Relaxed structures from a DFT study of the hcp Ru(0001) / Y-terminated CrB-type YSi(010) junction

They can include metastable forms and reference structures, such as a clean host or a free molecule. Learned potentials proposed many of the starting structures, and made any amorphous part.

The stack (Ru80Si36Y36), relaxed in r2SCAN under constraints:
152
Lattice="9.3795 0 0 -4.6815 10.6657 0 0 0 38" pbc="T T F"
Ru 1.56 0 6.5
Ru 6.25 0 6.5
Ru 3.906 1.333 6.5
Ru 8.596 1.333 6.5
Ru 1.562 2.667 6.5
Ru 6.252 2.667 6.5
Ru -0.781 4 6.5
Ru 3.908 4 6.5
Ru 1.564 5.333 6.5
Ru 6.254 5.333 6.5
Ru -0.779 6.666 6.5
Ru 3.91 6.666 6.5
Ru -3.123 7.999 6.5
Ru 1.566 7.999 6.5
Ru -0.777 9.333 6.5
Ru 3.912 9.333 6.5
Ru 0.003 0 8.638
Ru 4.693 0 8.638
Ru 2.349 1.333 8.638
Ru 7.039 1.333 8.638
Ru 0.005 2.666 8.638
Ru 4.695 2.666 8.638
Ru 2.351 3.999 8.638
Ru 7.041 3.999 8.638
Ru 0.007 5.333 8.638
Ru 4.697 5.333 8.638
Ru -2.337 6.666 8.638
Ru 2.353 6.666 8.638
Ru 0.009 7.999 8.638
Ru 4.699 7.999 8.638
Ru -2.335 9.332 8.638
Ru 2.355 9.332 8.638
Ru 6.245 0.005 10.769
Ru 3.917 1.329 10.772
Ru 8.591 1.343 10.759
Ru 1.556 2.668 10.776
Ru 6.245 2.67 10.772
Ru -0.785 4.009 10.781
Ru 3.904 3.999 10.766
Ru 1.547 5.33 10.777
Ru 6.26 5.337 10.789
Ru -0.781 6.661 10.785
Ru 3.923 6.668 10.774
Ru -3.123 7.991 10.781
Ru 1.56 7.995 10.766
Ru -0.766 9.338 10.78
Ru 3.917 9.315 10.774
Ru -3.111 10.664 10.756
Ru 4.685 10.637 12.828
Ru 7.031 1.328 12.908
Ru 2.348 1.362 12.873
Ru 0.024 2.678 12.892
Ru 4.666 2.664 12.933
Ru 2.318 3.978 12.889
Ru 7.041 3.988 12.929
Ru 4.686 5.335 12.916
Ru 2.365 6.649 12.875
Ru -0.012 7.998 12.915
Ru -2.313 9.324 12.895
Ru 2.383 9.333 12.869
Ru -0.007 5.33 13.035
Ru -2.328 6.669 12.967
Ru 4.692 8.018 12.953
Ru 0.018 10.66 12.953
Ru 1.512 0.029 14.877
Ru 8.637 1.266 14.897
Ru 3.843 4.025 14.949
Ru 1.596 7.979 14.873
Ru 3.818 1.354 15.034
Ru 6.211 5.329 15.018
Ru 3.864 6.698 15.04
Ru -3.096 8.086 15.001
Ru 1.692 10.634 15.035
Ru 6.218 2.649 15.058
Ru -0.808 3.902 15.061
Ru 1.616 5.326 15.056
Ru -0.799 6.771 15.143
Ru -0.718 9.343 15.112
Ru 1.502 2.608 15.696
Ru 4.055 9.328 15.727
Si 4.956 0.307 16.903
Si 6.857 4.048 16.951
Y 7.818 1.356 17.443
Y -2.447 10.245 17.427
Y 4.041 3.109 17.482
Y 0.147 4.994 17.484
Y 5.55 6.765 17.464
Y 1.603 8.407 17.451
Si 1.265 2.33 18.107
Si 2.877 5.811 18.164
Si -1.132 7.6 18.171
Si 4.249 9.372 18.157
Si -0.346 9.375 19.644
Si 0.414 0.509 19.704
Si 2.023 4.043 19.747
Si -1.883 5.866 19.717
Si 3.574 7.601 19.749
Si 5.91 2.26 19.797
Y -0.782 3.197 20.341
Y 3.216 1.36 20.354
Y 4.805 4.921 20.382
Y 0.815 6.729 20.404
Y -3.044 8.506 20.387
Y 2.344 10.286 20.382
Y 0.435 0.506 22.667
Y 5.916 2.28 22.699
Y 2.01 4.049 22.69
Y -1.896 5.842 22.699
Y 3.575 7.62 22.693
Y -0.337 9.386 22.683
Si 3.171 1.388 23.377
Si -0.724 3.169 23.373
Si 4.74 4.952 23.38
Si 0.841 6.722 23.387
Si -3.07 8.507 23.385
Si 2.404 10.277 23.384
Si 7.867 1.392 24.968
Si 3.961 3.169 24.968
Si 0.054 4.947 24.968
Si 5.527 6.724 24.968
Si 1.62 8.502 24.968
Si -2.287 10.28 24.968
Y 5.131 0.503 25.647
Y 1.224 2.28 25.647
Y 6.697 4.058 25.647
Y 2.79 5.836 25.647
Y -1.116 7.613 25.647
Y 4.356 9.391 25.647
Y 7.867 1.392 27.963
Y 3.961 3.169 27.963
Y 0.054 4.947 27.963
Y 5.527 6.724 27.963
Y 1.62 8.502 27.963
Y -2.287 10.28 27.963
Si 5.131 0.503 28.642
Si 1.224 2.28 28.642
Si 6.697 4.058 28.642
Si 2.79 5.836 28.642
Si -1.116 7.613 28.642
Si 4.356 9.391 28.642
Si 0.441 0.503 30.24
Si 5.914 2.28 30.24
Si 2.007 4.058 30.24
Si -1.899 5.836 30.24
Si 3.573 7.613 30.24
Si -0.333 9.391 30.24
Y 3.178 1.392 30.919
Y -0.729 3.169 30.919
Y 4.744 4.947 30.919
Y 0.837 6.724 30.919
Y -3.07 8.502 30.919
Y 2.403 10.28 30.919

The stack (Ru80Si36Y36), relaxed in r2SCAN under constraints:
152
Lattice="9.3795 0 0 -4.6815 10.6657 0 0 0 38" pbc="T T F"
Ru 1.56 0 6.5
Ru 6.25 0 6.5
Ru 3.906 1.333 6.5
Ru 8.596 1.333 6.5
Ru 1.562 2.667 6.5
Ru 6.252 2.667 6.5
Ru -0.781 4 6.5
Ru 3.908 4 6.5
Ru 1.564 5.333 6.5
Ru 6.254 5.333 6.5
Ru -0.779 6.666 6.5
Ru 3.91 6.666 6.5
Ru -3.123 7.999 6.5
Ru 1.566 7.999 6.5
Ru -0.777 9.333 6.5
Ru 3.912 9.333 6.5
Ru 0.003 0 8.638
Ru 4.693 0 8.638
Ru 2.349 1.333 8.638
Ru 7.039 1.333 8.638
Ru 0.005 2.666 8.638
Ru 4.695 2.666 8.638
Ru 2.351 3.999 8.638
Ru 7.041 3.999 8.638
Ru 0.007 5.333 8.638
Ru 4.697 5.333 8.638
Ru -2.337 6.666 8.638
Ru 2.353 6.666 8.638
Ru 0.009 7.999 8.638
Ru 4.699 7.999 8.638
Ru -2.335 9.332 8.638
Ru 2.355 9.332 8.638
Ru 1.571 0.006 10.78
Ru 3.901 1.338 10.769
Ru 8.606 1.331 10.755
Ru 1.573 2.663 10.773
Ru 6.247 2.676 10.758
Ru -0.787 4.002 10.776
Ru 3.901 4.003 10.771
Ru 1.56 5.332 10.767
Ru 6.25 5.342 10.781
Ru -0.797 6.662 10.777
Ru 3.916 6.67 10.789
Ru -3.125 7.994 10.786
Ru 1.579 8.001 10.774
Ru -0.784 9.328 10.766
Ru 3.913 9.324 10.781
Ru 1.573 10.649 10.774
Ru 7.023 1.305 12.828
Ru 4.721 0 12.868
Ru 0.002 2.694 12.874
Ru 4.687 2.661 12.908
Ru 2.32 3.998 12.934
Ru 7.06 4.01 12.892
Ru -0.025 5.312 12.891
Ru 4.697 5.321 12.929
Ru 2.343 6.667 12.916
Ru 0.02 7.981 12.875
Ru -2.356 9.331 12.916
Ru 2.349 9.352 12.95
Ru -4.658 10.658 12.896
Ru 2.356 1.328 12.952
Ru -2.35 6.663 13.035
Ru 4.708 8.002 12.966
Ru 8.544 1.361 14.88
Ru 6.293 2.598 14.9
Ru -0.746 9.312 14.875
Ru 4.034 1.3 15.035
Ru 1.47 2.689 15.034
Ru 1.5 5.361 14.954
Ru 3.869 6.663 15.018
Ru 1.52 8.033 15.035
Ru 3.938 9.418 15.002
Ru 1.616 0.01 15.107
Ru 3.872 3.981 15.056
Ru 6.229 5.234 15.061
Ru -0.729 6.66 15.059
Ru -3.143 8.103 15.141
Ru -0.845 3.937 15.702
Ru 1.706 10.654 15.733
Si 2.604 1.628 16.892
Si 4.509 5.376 16.946
Y -0.115 0.898 17.432
Y 5.464 2.681 17.446
Y 1.692 4.43 17.487
Y -2.203 6.318 17.489
Y 3.197 8.088 17.466
Y -0.753 9.727 17.456
Si -1.085 3.653 18.111
Si 6.577 0.03 18.162
Si 0.525 7.131 18.179
Si -3.484 8.921 18.192
Si 1.983 0.028 19.661
Si 7.441 1.831 19.708
Si 5.142 7.186 19.726
Si 3.558 3.582 19.809
Si -0.328 5.364 19.756
Si 1.221 8.924 19.756
Y 6.246 4.52 20.35
Y 4.672 0.942 20.39
Y 0.864 2.68 20.362
Y 2.452 6.243 20.392
Y -1.537 8.049 20.414
Y 3.981 9.828 20.395
Y 1.992 0.036 22.694
Y 7.461 1.823 22.675
Y 3.563 3.597 22.709
Y -0.344 5.363 22.7
Y 5.131 7.16 22.709
Y 1.223 8.937 22.702
Si 4.733 0.928 23.394
Si 0.819 2.703 23.386
Si 6.302 4.486 23.383
Si 2.387 6.268 23.391
Si -1.511 8.038 23.397
Si 3.957 9.823 23.394
Si 0.042 0.93 24.978
Si 5.515 2.708 24.978
Si 1.608 4.486 24.978
Si -2.299 6.263 24.978
Si 3.174 8.041 24.978
Si -0.733 9.818 24.978
Y 6.685 0.042 25.657
Y 2.778 1.819 25.657
Y -1.128 3.597 25.657
Y 4.344 5.374 25.657
Y 0.438 7.152 25.657
Y -3.469 8.93 25.657
Y 0.042 0.93 27.973
Y 5.515 2.708 27.973
Y 1.608 4.486 27.973
Y -2.299 6.263 27.973
Y 3.174 8.041 27.973
Y -0.733 9.818 27.973
Si 6.685 0.042 28.652
Si 2.778 1.819 28.652
Si -1.128 3.597 28.652
Si 4.344 5.374 28.652
Si 0.438 7.152 28.652
Si -3.469 8.93 28.652
Si 1.995 0.042 30.25
Si 7.468 1.819 30.25
Si 3.561 3.597 30.25
Si -0.345 5.374 30.25
Si 5.127 7.152 30.25
Si 1.221 8.93 30.25
Y 4.732 0.93 30.929
Y 0.825 2.708 30.929
Y 6.298 4.486 30.929
Y 2.391 6.263 30.929
Y -1.516 8.041 30.929
Y 3.957 9.818 30.929

The stack (Ru80Si36Y36), relaxed in r2SCAN under constraints:
152
Lattice="9.3795 0 0 -4.6815 10.6657 0 0 0 38" pbc="T T F"
Ru 1.56 0 6.5
Ru 6.25 0 6.5
Ru 3.906 1.333 6.5
Ru 8.596 1.333 6.5
Ru 1.562 2.667 6.5
Ru 6.252 2.667 6.5
Ru -0.781 4 6.5
Ru 3.908 4 6.5
Ru 1.564 5.333 6.5
Ru 6.254 5.333 6.5
Ru -0.779 6.666 6.5
Ru 3.91 6.666 6.5
Ru -3.123 7.999 6.5
Ru 1.566 7.999 6.5
Ru -0.777 9.333 6.5
Ru 3.912 9.333 6.5
Ru 0.003 0 8.638
Ru 4.693 0 8.638
Ru 2.349 1.333 8.638
Ru 7.039 1.333 8.638
Ru 0.005 2.666 8.638
Ru 4.695 2.666 8.638
Ru 2.351 3.999 8.638
Ru 7.041 3.999 8.638
Ru 0.007 5.333 8.638
Ru 4.697 5.333 8.638
Ru -2.337 6.666 8.638
Ru 2.353 6.666 8.638
Ru 0.009 7.999 8.638
Ru 4.699 7.999 8.638
Ru -2.335 9.332 8.638
Ru 2.355 9.332 8.638
Ru 3.91 1.316 10.774
Ru 8.607 1.339 10.781
Ru 1.557 2.672 10.77
Ru 6.263 2.665 10.756
Ru -0.771 3.995 10.773
Ru 3.903 4.01 10.759
Ru 1.557 5.337 10.772
Ru 6.248 5.335 10.777
Ru -0.784 6.666 10.766
Ru 3.907 6.675 10.781
Ru -3.141 7.996 10.777
Ru 1.572 8.003 10.789
Ru -0.765 9.335 10.774
Ru 3.911 9.327 10.786
Ru -3.128 10.661 10.766
Ru 1.569 10.657 10.781
Ru 4.678 2.638 12.828
Ru 2.377 1.336 12.87
Ru 7.06 1.324 12.894
Ru 2.343 3.994 12.908
Ru 7.041 4.029 12.876
Ru -0.023 5.331 12.933
Ru 4.716 5.343 12.894
Ru -2.37 6.645 12.891
Ru 2.354 6.655 12.928
Ru -0.001 8 12.915
Ru -2.323 9.315 12.874
Ru 4.679 10.664 12.914
Ru 4.687 0.019 12.952
Ru 0.012 2.661 12.955
Ru 4.685 7.996 13.035
Ru 2.365 9.336 12.966
Ru 6.203 2.694 14.876
Ru 3.948 3.93 14.9
Ru -3.091 10.646 14.87
Ru 6.277 0.085 15.002
Ru 1.679 2.637 15.039
Ru -0.866 4.015 15.037
Ru -0.844 6.693 14.952
Ru 1.524 7.996 15.017
Ru -0.824 9.366 15.035
Ru 8.652 1.342 15.111
Ru 1.53 5.318 15.054
Ru 3.883 6.567 15.059
Ru -3.072 7.995 15.056
Ru 3.894 9.437 15.146
Ru 4.048 1.327 15.726
Ru 6.192 5.274 15.693
Si 0.259 2.955 16.916
Si 2.162 6.712 16.951
Y 1.596 0.391 17.447
Y 6.911 2.244 17.424
Y 3.119 4.017 17.441
Y -0.654 5.767 17.482
Y 4.832 7.655 17.482
Y 0.851 9.426 17.462
Si 5.948 4.994 18.104
Si 4.235 1.368 18.157
Si -1.817 8.466 18.169
Si 3.551 10.263 18.153
Si -0.358 1.379 19.619
Si 5.096 3.171 19.701
Si -2.674 6.704 19.747
Si 2.802 8.531 19.711
Si -1.12 10.26 19.748
Si 1.213 4.916 19.793
Y 3.9 5.86 20.337
Y 6.323 0.503 20.38
Y 2.33 2.279 20.377
Y -1.483 4.023 20.351
Y 0.111 7.579 20.379
Y -3.881 9.394 20.397
Y -0.349 1.383 22.674
Y 5.12 3.169 22.663
Y 1.222 4.942 22.695
Y -2.685 6.711 22.687
Y 2.79 8.505 22.693
Y -1.118 10.282 22.689
Si 6.298 0.503 23.379
Si 2.391 2.273 23.379
Si -1.522 4.049 23.372
Si 3.961 5.832 23.368
Si 0.046 7.614 23.376
Si -3.854 9.385 23.381
Si 1.607 0.499 24.963
Si 7.08 2.276 24.963
Si 3.173 4.054 24.963
Si -0.734 5.831 24.963
Si 4.739 7.609 24.963
Si 0.832 9.387 24.963
Y 4.344 1.387 25.642
Y 0.437 3.165 25.642
Y 5.91 4.943 25.642
Y 2.003 6.72 25.642
Y -1.904 8.498 25.642
Y 3.569 10.275 25.642
Y 1.607 0.499 27.958
Y 7.08 2.276 27.958
Y 3.173 4.054 27.958
Y -0.734 5.831 27.958
Y 4.739 7.609 27.958
Y 0.832 9.387 27.958
Si 4.344 1.387 28.637
Si 0.437 3.165 28.637
Si 5.91 4.943 28.637
Si 2.003 6.72 28.637
Si -1.904 8.498 28.637
Si 3.569 10.275 28.637
Si -0.346 1.387 30.235
Si 5.127 3.165 30.235
Si 1.22 4.943 30.235
Si -2.687 6.72 30.235
Si 2.786 8.498 30.235
Si -1.121 10.275 30.235
Y 6.297 0.499 30.914
Y 2.39 2.276 30.914
Y -1.517 4.054 30.914
Y 3.956 5.831 30.914
Y 0.049 7.609 30.914
Y -3.857 9.387 30.914

The stack (Ru78Si36Y36), relaxed in r2SCAN under constraints:
150
Lattice="9.3795 0 0 -4.6815 10.6657 0 0 0 38" pbc="T T F"
Ru 1.56 0 6.5
Ru 6.25 0 6.5
Ru 3.906 1.333 6.5
Ru 8.596 1.333 6.5
Ru 1.562 2.667 6.5
Ru 6.252 2.667 6.5
Ru -0.781 4 6.5
Ru 3.908 4 6.5
Ru 1.564 5.333 6.5
Ru 6.254 5.333 6.5
Ru -0.779 6.666 6.5
Ru 3.91 6.666 6.5
Ru -3.123 7.999 6.5
Ru 1.566 7.999 6.5
Ru -0.777 9.333 6.5
Ru 3.912 9.333 6.5
Ru 0.003 0 8.638
Ru 4.693 0 8.638
Ru 2.349 1.333 8.638
Ru 7.039 1.333 8.638
Ru 0.005 2.666 8.638
Ru 4.695 2.666 8.638
Ru 2.351 3.999 8.638
Ru 7.041 3.999 8.638
Ru 0.007 5.333 8.638
Ru 4.697 5.333 8.638
Ru -2.337 6.666 8.638
Ru 2.353 6.666 8.638
Ru 0.009 7.999 8.638
Ru 4.699 7.999 8.638
Ru -2.335 9.332 8.638
Ru 2.355 9.332 8.638
Ru 1.568 0.004 10.78
Ru 6.245 0.014 10.774
Ru 3.906 1.342 10.79
Ru 8.589 1.336 10.777
Ru 1.559 2.66 10.781
Ru 6.249 2.662 10.775
Ru -0.779 3.995 10.78
Ru 3.908 3.992 10.788
Ru 1.558 5.329 10.778
Ru 6.252 5.32 10.775
Ru -0.768 6.666 10.77
Ru 3.907 6.654 10.76
Ru -3.12 8 10.766
Ru 1.555 7.998 10.766
Ru -0.78 9.327 10.768
Ru 3.92 9.345 10.764
Ru 4.655 0.008 12.881
Ru 2.391 1.328 12.92
Ru -0.031 2.686 12.91
Ru 2.341 3.992 12.916
Ru 7.065 3.979 12.894
Ru -0.035 5.306 12.932
Ru 4.688 5.338 12.924
Ru -2.308 6.659 12.871
Ru 2.348 6.676 12.895
Ru 0.002 7.992 12.936
Ru 4.676 7.996 12.856
Ru -2.32 9.332 12.935
Ru 2.362 9.336 12.857
Ru 4.697 10.657 12.91
Ru 7.024 1.359 12.981
Ru 4.696 2.632 12.959
Ru 6.349 5.31 14.92
Ru -3.188 7.915 14.896
Ru 1.585 8.06 14.914
Ru 1.548 0.003 14.995
Ru 6.141 0.004 14.951
Ru 8.638 1.306 14.996
Ru 1.558 2.658 15.03
Ru 3.87 4.019 14.986
Ru 1.552 5.331 14.984
Ru 3.863 6.719 15.03
Ru 3.953 9.302 15.019
Ru -0.848 6.687 15.136
Ru -0.753 9.319 15.104
Ru 6.265 2.652 15.232
Y 3.859 1.512 16.467
Y -0.704 3.844 16.465
Si 0.868 1.266 17.025
Si 2.279 4.061 16.974
Y 5.021 5.326 17.249
Y 7.509 0.008 17.266
Y 1.247 6.965 17.289
Y -2.729 9.006 17.263
Si 3.938 8.004 17.599
Si 0.089 9.676 17.566
Si 6.272 2.668 17.734
Si -1.571 6.315 17.65
Si 1.587 2.672 18.97
Si 5.48 0.898 19.244
Si 7.06 4.438 19.256
Si -0.748 8.001 19.336
Si 3.172 6.244 19.405
Si 4.708 9.764 19.382
Y 2.739 0.065 19.902
Y 8.306 1.82 19.885
Y 4.245 3.519 19.889
Y 0.434 5.269 19.917
Y 5.874 7.127 19.992
Y 1.999 8.877 19.991
Y 5.486 0.902 22.212
Y 1.584 2.669 22.178
Y 7.061 4.436 22.215
Y 3.149 6.212 22.277
Y -0.755 8.006 22.253
Y 4.721 9.793 22.265
Si 2.759 0.01 22.923
Si 8.228 1.787 22.919
Si 4.32 3.551 22.92
Si 0.41 5.33 22.927
Si 5.894 7.109 22.954
Si 1.977 8.898 22.953
Si 7.446 0.003 24.517
Si 3.539 1.781 24.517
Si -0.368 3.558 24.517
Si 5.105 5.336 24.517
Si 1.198 7.114 24.517
Si -2.709 8.891 24.517
Y 0.802 0.892 25.196
Y 6.275 2.67 25.196
Y 2.368 4.447 25.196
Y -1.538 6.225 25.196
Y 3.934 8.002 25.196
Y 0.028 9.78 25.196
Y 7.446 0.003 27.512
Y 3.539 1.781 27.512
Y -0.368 3.558 27.512
Y 5.105 5.336 27.512
Y 1.198 7.114 27.512
Y -2.709 8.891 27.512
Si 0.802 0.892 28.191
Si 6.275 2.67 28.191
Si 2.368 4.447 28.191
Si -1.538 6.225 28.191
Si 3.934 8.002 28.191
Si 0.028 9.78 28.191
Si 5.492 0.892 29.789
Si 1.585 2.67 29.789
Si 7.058 4.447 29.789
Si 3.151 6.225 29.789
Si -0.755 8.002 29.789
Si 4.717 9.78 29.789
Y 2.756 0.003 30.468
Y 8.229 1.781 30.468
Y 4.322 3.558 30.468
Y 0.415 5.336 30.468
Y 5.888 7.114 30.468
Y 1.981 8.891 30.468

The stack (Ru79Si36Y36), relaxed in r2SCAN under constraints:
151
Lattice="9.3795 0 0 -4.6815 10.6657 0 0 0 38" pbc="T T F"
Ru 1.56 0 6.5
Ru 6.25 0 6.5
Ru 3.906 1.333 6.5
Ru 8.596 1.333 6.5
Ru 1.562 2.667 6.5
Ru 6.252 2.667 6.5
Ru -0.781 4 6.5
Ru 3.908 4 6.5
Ru 1.564 5.333 6.5
Ru 6.254 5.333 6.5
Ru -0.779 6.666 6.5
Ru 3.91 6.666 6.5
Ru -3.123 7.999 6.5
Ru 1.566 7.999 6.5
Ru -0.777 9.333 6.5
Ru 3.912 9.333 6.5
Ru 0.003 0 8.638
Ru 4.693 0 8.638
Ru 2.349 1.333 8.638
Ru 7.039 1.333 8.638
Ru 0.005 2.666 8.638
Ru 4.695 2.666 8.638
Ru 2.351 3.999 8.638
Ru 7.041 3.999 8.638
Ru 0.007 5.333 8.638
Ru 4.697 5.333 8.638
Ru -2.337 6.666 8.638
Ru 2.353 6.666 8.638
Ru 0.009 7.999 8.638
Ru 4.699 7.999 8.638
Ru -2.335 9.332 8.638
Ru 2.355 9.332 8.638
Ru 1.56 0.009 10.769
Ru 6.242 0.004 10.777
Ru 3.904 1.334 10.778
Ru 8.6 1.341 10.779
Ru 1.57 2.668 10.787
Ru 6.252 2.672 10.782
Ru -0.793 3.987 10.778
Ru 3.906 4.002 10.797
Ru 1.58 5.325 10.78
Ru 6.24 5.312 10.78
Ru -0.773 6.66 10.755
Ru 3.914 6.659 10.784
Ru -3.137 8.001 10.759
Ru 1.582 7.995 10.772
Ru -0.772 9.345 10.764
Ru 3.905 9.33 10.769
Ru -2.367 6.645 12.826
Ru 7.045 1.334 12.903
Ru 0 2.658 12.943
Ru 4.673 2.685 12.901
Ru 2.384 4.004 12.933
Ru 0.026 5.301 12.858
Ru 2.358 6.653 12.938
Ru 0.016 8.031 12.858
Ru 4.686 8.008 12.927
Ru -2.313 9.336 12.86
Ru 2.341 9.331 12.928
Ru -0.01 10.652 12.935
Ru 4.68 10.659 12.883
Ru 2.363 1.335 12.968
Ru 7.031 4.019 12.992
Ru 4.697 5.29 12.968
Ru -0.801 6.653 14.783
Ru 6.239 0.051 14.944
Ru -3.061 7.952 14.886
Ru -3.173 10.567 14.922
Ru 8.63 1.294 15.043
Ru 1.561 2.669 15.039
Ru 6.158 2.68 14.994
Ru -0.702 4.027 15.029
Ru 3.903 6.697 15.017
Ru 1.509 7.973 15.022
Ru 3.939 1.343 15.102
Ru 1.535 5.348 15.115
Ru 3.869 9.385 15.067
Ru -0.871 9.33 15.344
Ru 6.372 5.367 15.394
Y 3.906 4.196 16.555
Si 2.438 6.787 17.028
Si 0.981 3.797 17.19
Y 2.114 0.956 17.308
Y 7.604 2.696 17.328
Y -0.437 6.344 17.273
Y 5.198 7.995 17.308
Y 1.392 9.636 17.363
Si 8.759 0.001 17.642
Si 4.908 1.687 17.58
Si 6.336 5.327 17.885
Si -1.383 8.99 17.859
Si 1.744 5.316 19.086
Si 0.155 1.792 19.419
Si 5.587 3.55 19.362
Si 4.071 0.025 19.451
Si -2.242 7.123 19.479
Si 3.318 8.915 19.484
Y 2.869 2.723 20.004
Y 4.366 6.197 20.025
Y 6.821 0.887 20.072
Y -0.978 4.463 20.054
Y 0.577 7.981 20.093
Y -3.378 9.823 20.106
Y 5.61 3.574 22.334
Y 1.715 5.342 22.311
Y 4.058 0.021 22.375
Y 0.152 1.804 22.364
Y -2.199 7.122 22.375
Y 3.281 8.895 22.39
Si 2.884 2.686 23.04
Si 4.443 6.228 23.049
Si 6.791 0.91 23.061
Si -1.024 4.461 23.05
Si 0.541 8.01 23.063
Si -3.359 9.794 23.074
Si 2.1 0.904 24.642
Si 7.573 2.682 24.642
Si 3.666 4.459 24.642
Si -0.241 6.237 24.642
Si 5.232 8.015 24.642
Si 1.325 9.792 24.642
Y 8.743 0.015 25.321
Y 4.836 1.793 25.321
Y 0.93 3.571 25.321
Y 6.402 5.348 25.321
Y 2.496 7.126 25.321
Y -1.411 8.903 25.321
Y 2.1 0.904 27.637
Y 7.573 2.682 27.637
Y 3.666 4.459 27.637
Y -0.241 6.237 27.637
Y 5.232 8.015 27.637
Y 1.325 9.792 27.637
Si 8.743 0.015 28.316
Si 4.836 1.793 28.316
Si 0.93 3.571 28.316
Si 6.402 5.348 28.316
Si 2.496 7.126 28.316
Si -1.411 8.903 28.316
Si 4.053 0.015 29.914
Si 0.147 1.793 29.914
Si 5.619 3.571 29.914
Si 1.713 5.348 29.914
Si -2.194 7.126 29.914
Si 3.279 8.903 29.914
Y 6.79 0.904 30.593
Y 2.883 2.682 30.593
Y -1.024 4.459 30.593
Y 4.449 6.237 30.593
Y 0.542 8.015 30.593
Y -3.364 9.792 30.593

The stack (Ru77Si36Y36), relaxed in r2SCAN under constraints:
149
Lattice="9.3795 0 0 -4.6815 10.6657 0 0 0 38" pbc="T T F"
Ru 1.56 0 6.5
Ru 6.25 0 6.5
Ru 3.906 1.333 6.5
Ru 8.596 1.333 6.5
Ru 1.562 2.667 6.5
Ru 6.252 2.667 6.5
Ru -0.781 4 6.5
Ru 3.908 4 6.5
Ru 1.564 5.333 6.5
Ru 6.254 5.333 6.5
Ru -0.779 6.666 6.5
Ru 3.91 6.666 6.5
Ru -3.123 7.999 6.5
Ru 1.566 7.999 6.5
Ru -0.777 9.333 6.5
Ru 3.912 9.333 6.5
Ru 0.003 0 8.638
Ru 4.693 0 8.638
Ru 2.349 1.333 8.638
Ru 7.039 1.333 8.638
Ru 0.005 2.666 8.638
Ru 4.695 2.666 8.638
Ru 2.351 3.999 8.638
Ru 7.041 3.999 8.638
Ru 0.007 5.333 8.638
Ru 4.697 5.333 8.638
Ru -2.337 6.666 8.638
Ru 2.353 6.666 8.638
Ru 0.009 7.999 8.638
Ru 4.699 7.999 8.638
Ru -2.335 9.332 8.638
Ru 2.355 9.332 8.638
Ru 1.549 0.005 10.763
Ru 6.249 0.003 10.775
Ru 3.904 1.329 10.771
Ru 8.593 1.348 10.777
Ru 1.553 2.665 10.773
Ru 6.257 2.674 10.772
Ru -0.786 4.003 10.792
Ru 3.914 3.998 10.763
Ru 1.554 5.327 10.777
Ru 6.255 5.325 10.763
Ru -0.766 6.655 10.773
Ru 3.914 6.669 10.78
Ru -3.131 7.993 10.764
Ru 1.567 8.003 10.784
Ru -0.765 9.328 10.76
Ru 3.905 9.332 10.761
Ru -2.308 9.323 12.843
Ru 9.326 0.021 12.879
Ru 2.34 1.329 12.903
Ru 7.068 1.343 12.913
Ru -0.036 2.657 12.941
Ru 4.65 2.681 12.876
Ru 2.4 3.99 12.876
Ru -0.023 5.341 12.944
Ru 4.665 5.307 12.903
Ru -2.298 6.668 12.873
Ru 2.347 6.657 12.891
Ru -0.034 7.984 12.921
Ru 4.691 8.021 12.92
Ru 2.372 9.355 12.948
Ru -0.011 10.636 12.902
Ru 7.047 4.02 12.96
Ru -3.042 8.01 14.891
Ru -3.192 10.628 14.881
Ru 6.177 0.036 14.955
Ru 3.907 1.321 14.998
Ru 1.591 2.646 14.969
Ru 6.143 2.73 14.998
Ru 1.624 5.267 14.987
Ru 6.194 5.419 14.989
Ru 3.859 6.676 14.992
Ru 1.578 7.968 14.958
Ru 3.937 9.334 15.137
Ru -0.811 4.021 15.198
Ru -0.867 9.355 15.17
Y 8.441 1.485 16.099
Y -0.647 6.525 16.225
Y 3.893 4.019 16.356
Si 6.783 4.182 16.915
Si 5.413 1.511 17.039
Si 0.977 3.802 16.957
Si 2.354 6.524 16.999
Y 2.392 0.671 17.239
Y 5.334 7.449 17.252
Y 1.544 9.352 17.283
Si -1.287 8.736 17.787
Si 4.335 10.028 17.817
Si 5.82 3.181 18.957
Si 1.896 4.919 18.953
Si 0.338 1.347 19.183
Si -1.989 6.746 19.194
Si 3.479 8.467 19.404
Si -0.423 10.294 19.385
Y -0.83 4.043 19.507
Y 7.004 0.569 19.81
Y 3.128 2.342 19.849
Y 0.719 7.533 19.826
Y 4.596 5.757 19.857
Y -3.16 9.382 20.001
Y 0.336 1.411 22.128
Y 5.83 3.174 22.057
Y 1.894 4.925 22.057
Y -1.991 6.69 22.135
Y 3.463 8.477 22.221
Y -0.417 10.29 22.21
Si 6.992 0.513 22.838
Si 3.082 2.285 22.828
Si -0.828 4.05 22.791
Si 4.642 5.815 22.83
Si 0.733 7.589 22.84
Si -3.168 9.384 22.895
Si 2.296 0.495 24.422
Si 7.769 2.273 24.422
Si 3.862 4.051 24.422
Si -0.045 5.828 24.422
Si 5.428 7.606 24.422
Si 1.521 9.383 24.422
Y 5.033 1.384 25.101
Y 1.126 3.162 25.101
Y 6.599 4.939 25.101
Y 2.692 6.717 25.101
Y -1.215 8.495 25.101
Y 4.258 10.272 25.101
Y 2.296 0.495 27.417
Y 7.769 2.273 27.417
Y 3.862 4.051 27.417
Y -0.045 5.828 27.417
Y 5.428 7.606 27.417
Y 1.521 9.383 27.417
Si 5.033 1.384 28.096
Si 1.126 3.162 28.096
Si 6.599 4.939 28.096
Si 2.692 6.717 28.096
Si -1.215 8.495 28.096
Si 4.258 10.272 28.096
Si 0.343 1.384 29.694
Si 5.816 3.162 29.694
Si 1.909 4.939 29.694
Si -1.998 6.717 29.694
Si 3.475 8.495 29.694
Si -0.432 10.272 29.694
Y 6.986 0.495 30.373
Y 3.079 2.273 30.373
Y -0.828 4.051 30.373
Y 4.645 5.828 30.373
Y 0.738 7.606 30.373
Y -3.168 9.383 30.373
